Relaxed crystal structures

OF2 (Aea2), relaxed in HSEsol:
{"group": "Aea2", "cell": {"a": 6.118, "b": 6.77, "c": 5.929}, "sites": [["O", "4a", 0, 0, 0], ["F", "8b", 0.0979, 0.1324, 0.143]]}

NF3 (F23), relaxed in r2SCAN+rVV10:
{"group": "F23", "cell": {"a": 11.204}, "sites": [["N", "16e", 0.1468, 0.1468, 0.1468], ["F", "48h", 0.0308, 0.1298, 0.1848]]}

NF3 (I23), relaxed in r2SCAN+rVV10:
{"group": "I23", "cell": {"a": 8.056}, "sites": [["N", "8c", 0.2082, 0.2082, 0.2082], ["F", "24f", 0.0469, 0.184, 0.2611]]}
